Relaxed surfaces of TaTi4C5 (I4/m)

Miller indices refer to the conventional cell with roughly a = 6.9 Å, c = 4.4 Å. A slab's termination, or an adsorbate's site, needn't be the most stable one. Unless it was free, the lattice is the bulk crystal's, which may come from another functional.

A (001) slab (20 C, 4 Ta and 16 Ti atoms), relaxed in RPBE:
40
Lattice="6.9396 0 0 0 6.9396 0 0 0 21.4878" pbc="T T F"
C 4.852 0.695 7.408
C 0.695 2.087 7.408
C 3.47 3.47 7.421
C 6.244 4.852 7.408
C 2.087 6.244 7.408
Ti 2.779 1.386 7.545
Ti 5.554 2.779 7.545
Ti 1.386 4.16 7.545
Ti 4.16 5.554 7.545
Ta 0 0 7.554
C 0 0 9.624
C 2.776 1.377 9.641
C 5.563 2.776 9.641
C 1.377 4.164 9.641
C 4.164 5.563 9.641
Ti 4.841 0.692 9.67
Ti 0.692 2.098 9.67
Ta 3.47 3.47 9.667
Ti 6.247 4.841 9.67
Ti 2.098 6.247 9.67
Ta 0 0 11.821
C 4.847 0.694 11.847
Ti 2.778 1.371 11.818
C 0.694 2.093 11.847
Ti 5.568 2.778 11.818
Ti 1.371 4.162 11.818
C 6.246 4.847 11.847
Ti 4.162 5.568 11.818
C 2.093 6.246 11.847
C 3.47 3.47 11.864
Ti 4.855 0.691 13.943
Ti 0.691 2.084 13.943
Ta 3.47 3.47 13.934
Ti 6.249 4.855 13.943
Ti 2.084 6.249 13.943
C 0 0 14.067
C 2.774 1.382 14.079
C 5.557 2.774 14.079
C 1.382 4.165 14.079
C 4.165 5.557 14.079

A (001) slab with H added as an adsorbate (20 C, 1 H, 4 Ta and 16 Ti atoms), relaxed in RPBE with the first 20 atoms held:
41
Lattice="6.9396 0 0 0 6.9396 0 0 0 21.4878" pbc="T T F"
C 4.852 0.695 6.158
C 0.695 2.087 6.158
C 3.47 3.47 6.171
C 6.244 4.852 6.158
C 2.087 6.244 6.158
Ta 0 0 6.304
Ti 2.779 1.386 6.295
Ti 5.554 2.779 6.295
Ti 1.386 4.16 6.295
Ti 4.16 5.554 6.295
C 0 0 8.374
Ti 4.841 0.692 8.42
C 2.776 1.377 8.391
Ti 0.692 2.098 8.42
C 5.563 2.776 8.391
Ta 3.47 3.47 8.417
C 1.377 4.164 8.391
Ti 6.247 4.841 8.42
C 4.164 5.563 8.391
Ti 2.098 6.247 8.42
Ta 0 0 10.569
C 4.848 0.696 10.601
Ti 2.775 1.375 10.554
C 0.696 2.092 10.601
Ti 5.565 2.776 10.554
C 3.47 3.47 10.608
Ti 1.375 4.165 10.554
C 6.244 4.849 10.6
Ti 4.164 5.565 10.554
C 2.091 6.244 10.6
Ti 4.808 0.709 12.671
Ti 0.708 2.133 12.671
Ta 3.47 3.471 12.673
Ti 6.232 4.81 12.671
Ti 2.131 6.233 12.671
C 2.782 1.386 12.827
C 5.555 2.784 12.827
C 1.384 4.159 12.826
C 4.157 5.556 12.826
C 0 0.002 12.86
H 0.002 6.93 13.979

A (310) slab (20 C, 4 Ta and 16 Ti atoms), relaxed in RPBE:
40
Lattice="4.3918 0 0 2.1959 10.9725 0 0 0 21.5038" pbc="T T F"
C 2.196 2.187 7.415
C 4.392 4.389 7.404
C 2.196 6.592 7.415
C 4.392 8.777 7.427
C 2.196 10.971 7.425
Ti 2.196 8.773 7.547
Ti 4.392 10.966 7.545
Ti 4.392 2.189 7.555
Ta 2.196 4.389 7.565
Ti 4.392 6.6 7.558
C 2.196 -0.001 9.649
C 2.196 4.387 9.64
C 4.392 6.589 9.638
C 2.196 8.765 9.647
Ti 2.196 2.19 9.691
C 4.392 2.204 9.651
Ti 4.392 4.384 9.69
Ti 2.196 6.607 9.672
Ti 4.392 8.77 9.663
Ta 2.196 10.966 9.672
Ti 4.392 2.199 11.814
Ti 2.196 4.393 11.813
Ta 4.392 6.59 11.832
Ti 2.196 8.786 11.841
Ti 4.392 10.949 11.832
C 2.196 2.196 11.864
C 4.392 4.38 11.852
C 2.196 6.584 11.855
C 4.392 8.791 11.857
C 2.196 10.967 11.866
Ta 2.196 2.195 13.939
Ti 4.392 4.395 13.948
Ti 2.196 10.956 13.946
Ti 2.196 6.59 13.958
Ti 4.392 8.783 13.957
C 4.392 2.195 14.1
C 2.196 4.396 14.089
C 4.392 6.585 14.079
C 2.196 8.779 14.077
C 4.392 10.964 14.088

A (310) slab with H added as an adsorbate (40 C, 1 H, 8 Ta and 32 Ti atoms), relaxed in RPBE with the first 40 atoms held:
81
Lattice="8.7837 0 0 2.1959 10.9725 0 0 0 21.5038" pbc="T T F"
C 2.196 2.187 6.165
C 6.588 2.187 6.165
C 4.392 4.389 6.154
C 8.784 4.389 6.154
C 2.196 6.592 6.165
C 6.588 6.592 6.165
C 4.392 8.777 6.177
C 8.784 8.777 6.177
C 2.196 10.971 6.175
C 6.588 10.971 6.175
Ti 4.392 2.189 6.305
Ti 8.784 2.189 6.305
Ta 2.196 4.389 6.315
Ta 6.588 4.389 6.315
Ti 4.392 6.6 6.308
Ti 8.784 6.6 6.308
Ti 2.196 8.773 6.297
Ti 6.588 8.773 6.297
Ti 4.392 10.966 6.295
Ti 8.784 10.966 6.295
C 2.196 -0.001 8.399
C 6.588 -0.001 8.399
Ti 2.196 2.19 8.441
C 4.392 2.204 8.401
Ti 6.588 2.19 8.441
C 8.784 2.204 8.401
C 2.196 4.387 8.39
Ti 4.392 4.384 8.44
C 6.588 4.387 8.39
Ti 8.784 4.384 8.44
Ti 2.196 6.607 8.422
C 4.392 6.589 8.388
Ti 6.588 6.607 8.422
C 8.784 6.589 8.388
C 2.196 8.765 8.397
Ti 4.392 8.77 8.413
C 6.588 8.765 8.397
Ti 8.784 8.77 8.413
Ta 2.196 10.966 8.422
Ta 6.588 10.966 8.422
C 2.194 2.198 10.613
Ti 4.391 2.207 10.556
C 6.589 2.198 10.614
Ti 8.784 2.202 10.557
Ti 2.195 4.391 10.556
C 4.391 4.377 10.6
Ti 6.589 4.387 10.553
C 8.785 4.378 10.599
C 2.196 6.58 10.602
Ta 4.389 6.582 10.58
C 6.588 6.584 10.614
Ta 8.787 6.584 10.58
Ti 2.196 8.785 10.576
C 4.393 8.791 10.616
Ti 6.588 8.787 10.599
C 8.783 8.79 10.616
C 2.196 10.971 10.612
Ti 4.388 10.954 10.581
C 6.588 10.967 10.622
Ti 8.787 10.955 10.581
Ti 4.391 0.039 12.684
Ta 2.191 2.2 12.685
Ta 6.592 2.197 12.685
Ti 4.386 4.392 12.695
Ti 8.789 4.39 12.694
Ti 6.588 6.532 12.7
Ti 2.196 6.576 12.704
Ti 4.341 8.783 12.695
Ti 8.836 8.783 12.695
Ti 2.196 10.969 12.691
C 2.188 -0.001 12.833
C 8.784 2.198 12.85
C 2.196 4.395 12.84
C 6.588 4.398 12.843
C 4.383 6.575 12.827
C 8.793 6.575 12.826
C 2.196 8.781 12.825
C 8.793 10.971 12.834
C 4.392 2.194 12.852
C 6.586 8.776 12.894
H 6.608 8.817 14.018
